Relaxed crystal structures

CaPtGe2 (Cmcm), relaxed in r2SCAN+rVV10:
{"group": "Cmcm", "cell": {"a": 4.426, "b": 15.915, "c": 8.839}, "sites": [["Ca", "4a", 0, 0, 0], ["Ca", "4c", 0, 0.2012, 0.25], ["Pt", "8f", 0, 0.3511, 0.4998], ["Ge", "4c", 0, 0.4208, 0.25], ["Ge", "4c", 0, 0.5736, 0.25], ["Ge", "8f", 0, 0.1967, 0.602]]}

LaPtAl4Ge2 (R-3m), relaxed in r2SCAN+rVV10:
{"group": "R-3m", "cell": {"a": 4.191, "c": 32.054}, "sites": [["La", "3b", 0, 0, 0.5], ["Pt", "3a", 0, 0, 0], ["Al", "6c", 0, 0, 0.3099], ["Al", "6c", 0, 0, 0.0785], ["Ge", "6c", 0, 0, 0.226]]}

Ca2PtGe3 (P6/mmm), relaxed in r2SCAN+rVV10:
{"group": "P6/mmm", "cell": {"a": 8.435, "c": 4.193}, "sites": [["Ca", "1a", 0, 0, 0], ["Ca", "3f", 0.5, 0, 0], ["Pt", "2d", "1/3", "2/3", 0.5], ["Ge", "6m", 0.1671, 0.3342, 0.5]]}

CsPt2Ge2 (I4/mmm), relaxed in r2SCAN+rVV10:
{"group": "I4/mmm", "cell": {"a": 4.011, "c": 15.193}, "sites": [["Cs", "2a", 0, 0, 0], ["Pt", "4d", 0, 0.5, 0.25], ["Ge", "4e", 0, 0, 0.3477]]}

Sr2PtZnGe2 (P-6m2), relaxed in r2SCAN+rVV10:
{"group": "P-6m2", "cell": {"a": 4.267, "c": 9.157}, "sites": [["Sr", "2g", 0, 0, 0.2432], ["Pt", "1c", "1/3", "2/3", 0], ["Ge", "1e", "2/3", "1/3", 0], ["Ge", "1d", "1/3", "2/3", 0.5], ["Zn", "1f", "2/3", "1/3", 0.5]]}

Sr2PtZnGe2 (P-6m2), relaxed in PBEsol:
{"group": "P-6m2", "cell": {"a": 4.259, "c": 9.098}, "sites": [["Sr", "2g", 0, 0, 0.2415], ["Pt", "1c", "1/3", "2/3", 0], ["Ge", "1e", "2/3", "1/3", 0], ["Ge", "1d", "1/3", "2/3", 0.5], ["Zn", "1f", "2/3", "1/3", 0.5]]}

Sr2PtZnGe2 (Pmmn), relaxed in r2SCAN+rVV10:
{"group": "Pmmn", "origin": 2, "cell": {"a": 4.237, "b": 9.142, "c": 7.45}, "sites": [["Sr", "4e", 0.25, -0.0036, 0.7575], ["Pt", "2a", 0.25, 0.25, 0.0808], ["Ge", "2a", 0.25, 0.25, 0.4141], ["Zn", "2b", 0.25, 0.75, 0.4218], ["Ge", "2b", 0.25, 0.75, 0.0869]]}

Sr2PtGaGe2 (P-6m2), relaxed in r2SCAN+rVV10:
{"group": "P-6m2", "cell": {"a": 4.26, "c": 9.314}, "sites": [["Sr", "2g", 0, 0, 0.2318], ["Pt", "1c", "1/3", "2/3", 0], ["Ge", "1e", "2/3", "1/3", 0], ["Ge", "1d", "1/3", "2/3", 0.5], ["Ga", "1f", "2/3", "1/3", 0.5]]}

Sr2PtGaGe2 (P3m1), relaxed in r2SCAN+rVV10:
{"group": "P3m1", "cell": {"a": 4.262, "c": 9.275}, "sites": [["Sr", "1a", 0, 0, 0.228], ["Sr", "1a", 0, 0, 0.7624], ["Pt", "1b", "1/3", "2/3", -0.0005], ["Ge", "1c", "2/3", "1/3", -0.0121], ["Ge", "1b", "1/3", "2/3", 0.4729], ["Ga", "1c", "2/3", "1/3", 0.5251]]}

Ca2PtZnGe2 (P-6m2), relaxed in r2SCAN+rVV10:
{"group": "P-6m2", "cell": {"a": 4.214, "c": 8.421}, "sites": [["Ca", "2g", 0, 0, 0.2426], ["Pt", "1c", "1/3", "2/3", 0], ["Zn", "1f", "2/3", "1/3", 0.5], ["Ge", "1d", "1/3", "2/3", 0.5], ["Ge", "1e", "2/3", "1/3", 0]]}

Sr3PtZn2Ge3 (P-6m2), relaxed in r2SCAN+rVV10:
{"group": "P-6m2", "cell": {"a": 4.265, "c": 13.801}, "sites": [["Sr", "2g", 0, 0, 0.1603], ["Sr", "1b", 0, 0, 0.5], ["Pt", "1c", "1/3", "2/3", 0], ["Ge", "1e", "2/3", "1/3", 0], ["Ge", "2h", "1/3", "2/3", 0.333], ["Zn", "2i", "2/3", "1/3", 0.3316]]}

Ba2PtZnGe2 (P-6m2), relaxed in r2SCAN:
{"group": "P-6m2", "cell": {"a": 4.347, "c": 9.914}, "sites": [["Ba", "2g", 0, 0, 0.2417], ["Pt", "1c", "1/3", "2/3", 0], ["Ge", "1e", "2/3", "1/3", 0], ["Ge", "1d", "1/3", "2/3", 0.5], ["Zn", "1f", "2/3", "1/3", 0.5]]}

Sr2PtGaGe2 (P-6m2), relaxed in r2SCAN+rVV10:
{"group": "P-6m2", "cell": {"a": 4.257, "c": 18.632}, "sites": [["Sr", "2g", 0, 0, 0.1171], ["Sr", "2g", 0, 0, 0.3841], ["Pt", "1c", "1/3", "2/3", 0], ["Ge", "1e", "2/3", "1/3", 0], ["Pt", "1d", "1/3", "2/3", 0.5], ["Ge", "1f", "2/3", "1/3", 0.5], ["Ge", "2h", "1/3", "2/3", 0.24], ["Ga", "2i", "2/3", "1/3", 0.2642]]}

Sr2PtGaGe2 (P-6m2), relaxed in PBEsol:
{"group": "P-6m2", "cell": {"a": 4.254, "c": 18.462}, "sites": [["Sr", "2g", 0, 0, 0.1171], ["Sr", "2g", 0, 0, 0.3842], ["Pt", "1c", "1/3", "2/3", 0], ["Ge", "1e", "2/3", "1/3", 0], ["Pt", "1d", "1/3", "2/3", 0.5], ["Ge", "1f", "2/3", "1/3", 0.5], ["Ge", "2h", "1/3", "2/3", 0.2396], ["Ga", "2i", "2/3", "1/3", 0.2648]]}

Sr2PtGaGe2 (Fmmm), relaxed in r2SCAN+rVV10:
{"group": "Fmmm", "cell": {"a": 8.607, "b": 14.894, "c": 9.098}, "sites": [["Sr", "8i", 0, 0, 0.2583], ["Sr", "8f", 0.25, 0.25, 0.25], ["Pt", "8h", 0, 0.3344, 0], ["Ga", "8h", 0, 0.1694, 0], ["Ge", "16o", 0.251, 0.0849, 0]]}

Sr2PtGaGe2 (Imm2), relaxed in r2SCAN+rVV10:
{"group": "Imm2", "cell": {"a": 4.236, "b": 4.425, "c": 15.188}, "sites": [["Sr", "2a", 0, 0, 0], ["Sr", "2b", 0, 0.5, 0.2387], ["Ge", "2a", 0, 0, 0.4162], ["Pt", "2a", 0, 0, 0.5795], ["Ge", "2b", 0, 0.5, 0.6603], ["Ga", "2b", 0, 0.5, 0.829]]}
